Relaxed point defects in CdBeTe2 (I-42d)

Each is one defect in a periodic cell, named by the atoms that it adds and removes. Nearby atoms may have rearranged, and its site needn't be the most stable one. Unless it was free, the lattice is the bulk crystal's, which may come from another functional.

One interstitial H atom (Be12Cd12HTe24, charge +1), loosely relaxed in r2SCAN:
49
Lattice="3.0846 -9.2538 -5.9236 3.0846 9.2538 -5.9236 9.2538 -3.0846 5.9236" pbc="T T T"
Cd 6.175 -3.122 -8.882
Be 9.311 -0.105 -8.822
Cd 5.706 3.404 -8.457
Te 4.635 -4.983 -7.407
Te 7.71 -1.275 -7.396
Te 4.586 1.152 -7.367
Be 6.258 -6.172 -6.013
Cd 3.118 -3.112 -5.934
Cd 9.26 -3.13 -5.914
Be 12.309 -0.057 -5.919
Be 6.191 -0.041 -5.909
Cd 9.268 3.021 -5.89
Be 6.161 6.146 -5.913
Te 5.099 -7.918 -4.606
Te 4.932 4.593 -4.452
Te 7.403 -4.681 -4.445
Te 13.546 -4.686 -4.418
Te 4.943 -1.578 -4.445
Te 11.094 -1.576 -4.434
Te 7.406 1.505 -4.441
H 4.201 -6.821 -3.693
Cd 9.269 -6.208 -2.968
Be 6.173 -3.12 -2.995
Be 12.3 -3.131 -2.974
Cd 3.087 -0.031 -2.987
Be 6.188 3.061 -2.985
Be 12.289 3.09 -2.973
Cd 9.252 -0.03 -2.947
Cd 9.25 6.143 -2.932
Te 10.79 -10.501 -1.469
Te 7.72 -8.053 -1.48
Te 10.79 -4.366 -1.475
Te 1.547 -1.883 -1.496
Te 7.71 -1.899 -1.498
Te 4.666 1.798 -1.518
Te 10.797 1.821 -1.478
Te 7.711 4.285 -1.482
Te 4.662 -4.336 -1.448
Cd 12.227 6.056 -0.065
Be 9.241 -3.128 -0.014
Cd 6.203 -0.043 -0.004
Cd 12.29 -0.036 0.049
Be 9.244 3.038 -0.006
Te 10.42 -7.675 1.429
Te 7.989 -4.63 1.48
Te 4.33 -1.576 1.476
Te 10.46 -1.593 1.489
Te 8.024 1.502 1.483
Be 9.253 -0.039 2.958

One interstitial H atom (Be12Cd12HTe24, charge -1), loosely relaxed in r2SCAN:
49
Lattice="3.0846 -9.2538 -5.9236 3.0846 9.2538 -5.9236 9.2538 -3.0846 5.9236" pbc="T T T"
Cd 6.165 -0.022 -11.685
Be 9.147 -0.029 -8.859
Cd 6.212 2.971 -8.916
Cd 6.24 -3.221 -8.77
Te 4.46 -4.943 -7.379
Te 4.599 1.193 -7.389
H 7.492 -4.436 -7.328
Te 7.685 -1.248 -7.34
Be 6.758 -5.345 -6.602
Cd 9.181 -3.166 -5.883
Be 6.14 -0.022 -5.907
Be 12.32 -0.049 -5.898
Be 6.141 6.138 -5.938
Te 7.442 1.501 -4.464
Te 4.957 4.566 -4.487
Te 4.97 -7.758 -4.438
Te 13.57 -4.714 -4.379
Te 11.094 -1.604 -4.427
Te 4.898 -1.543 -4.401
Te 7.371 -4.646 -4.314
Be 12.326 -3.147 -2.951
Be 6.211 3.016 -3.004
Cd 9.23 -6.218 -2.904
Be 6.134 -3.077 -2.918
Cd 9.256 -0.055 -2.949
Cd 3.025 -0.004 -2.914
Be 12.313 3.049 -2.935
Cd 9.209 6.139 -2.926
Te 7.695 -8.086 -1.461
Te 4.592 -4.349 -1.48
Te 4.649 1.844 -1.543
Te 10.772 1.812 -1.453
Te 7.704 4.269 -1.461
Te 10.769 -10.562 -1.438
Te 10.749 -4.329 -1.448
Te 1.493 -1.864 -1.449
Te 7.66 -1.834 -1.428
Cd 6.178 -6.188 -0.026
Be 9.205 -3.096 0.023
Cd 12.325 -0.04 0.012
Be 9.238 3.057 0.027
Cd 12.276 -6.165 0.072
Cd 6.075 0 0.056
Te 10.459 -7.766 1.536
Te 7.992 -4.651 1.505
Te 4.261 -1.587 1.518
Te 10.442 -1.551 1.502
Te 7.968 1.513 1.495
Be 9.173 -0.045 2.982

One interstitial H atom (Be24Cd24HTe48, atomic moments summing to 0.5 μB), loosely relaxed in r2SCAN:
97
Lattice="-9.2538 -9.2538 -5.9236 9.2538 -9.2538 -5.9236 6.1692 -6.1692 11.8472" pbc="T T T"
H 0.941 -16.03 -9.766
Cd -0.268 -15.193 -8.696
Te 1.55 -19.726 -7.418
Te -4.64 -13.568 -7.409
Te 1.552 -13.509 -7.343
Cd 3.077 -21.582 -5.926
Be 0.002 -18.499 -5.924
Cd 3.069 -15.427 -5.931
Be -0.004 -12.292 -5.898
Be 6.161 -12.335 -5.92
Te -7.105 -8.007 -4.746
Te 4.931 -20.044 -4.438
Te 1.234 -16.972 -4.437
Te -1.208 -13.887 -4.447
Te 4.931 -13.884 -4.448
Te -4.858 -10.864 -4.434
Te 1.221 -10.764 -4.419
Te 7.383 -10.796 -4.421
Te -1.236 -7.696 -4.44
Te 4.922 -7.703 -4.445
Cd 3.084 -18.508 -2.955
Be 0.007 -15.426 -2.96
Be 6.163 -15.423 -2.961
Cd 3.077 -12.337 -2.976
Cd 9.259 -12.33 -2.958
Be -6.083 -9.322 -2.962
Be 6.143 -9.24 -2.954
Cd -3.083 -6.163 -2.955
Cd 3.071 -6.159 -2.97
Cd -3.03 -12.39 -2.925
Be -0.009 -9.23 -2.943
Te 4.621 -22.803 -1.456
Te 4.627 -16.656 -1.475
Te -1.548 -16.643 -1.482
Te 1.539 -14.18 -1.486
Te 7.714 -14.191 -1.49
Te -1.538 -10.48 -1.463
Te 4.608 -10.48 -1.485
Te -4.621 -8.017 -1.481
Te 1.531 -7.998 -1.471
Te -1.545 -4.315 -1.474
Te 7.659 -8.032 -1.434
Cd -0.004 -18.493 -0.003
Cd 6.166 -18.513 0.013
Be 3.084 -15.407 -0.009
Be 9.251 -15.421 0
Cd 0.004 -12.335 0.01
Cd 6.18 -12.324 -0.031
Be -3.087 -9.249 0.009
Be 3.073 -9.237 -0.002
Cd -0.012 -6.161 0.018
Cd 6.14 -6.148 0.032
Be 3.089 -3.095 0.007
Te 4.199 -19.949 1.45
Te 8.019 -16.962 1.48
Te 1.811 -16.907 1.478
Te -1.871 -13.865 1.485
Te 4.342 -13.873 1.454
Te 10.484 -13.879 1.481
Te 1.855 -10.78 1.476
Te 8.02 -10.793 1.469
Te -1.854 -7.718 1.495
Te 4.301 -7.706 1.495
Te 1.849 -4.624 1.49
Be 3.134 -12.315 2.918
Be 9.243 -18.497 2.967
Be 3.02 -18.439 2.963
Cd -0.033 -15.389 2.983
Cd 6.164 -15.422 2.956
Cd 12.343 -15.41 2.967
Be -3.094 -12.328 2.971
Be 9.241 -12.338 2.953
Cd -0.004 -9.262 2.976
Cd 6.177 -9.242 2.95
Be 3.073 -6.168 2.978
Te 4.615 -17.256 4.44
Te 10.795 -17.266 4.442
Te 1.615 -13.554 4.375
Te 7.705 -13.572 4.436
Te 4.639 -11.088 4.435
Te 10.769 -11.098 4.433
Te -1.544 -11.119 4.461
Te 1.54 -7.409 4.456
Te 4.619 -4.943 4.459
Cd 3.087 -15.41 5.924
Cd 9.245 -15.421 5.92
Be 0.089 -12.341 5.851
Be 6.167 -12.337 5.914
Be 12.299 -12.319 5.926
Cd 3.076 -9.267 5.938
Be 6.159 -6.172 5.935
Te 1.216 -10.814 7.42
Te 7.395 -10.797 7.389
Te 4.931 -7.717 7.412
Be 6.169 -9.269 8.879
Te 7.715 -8.051 10.349
Cd 6.115 -6.223 11.795
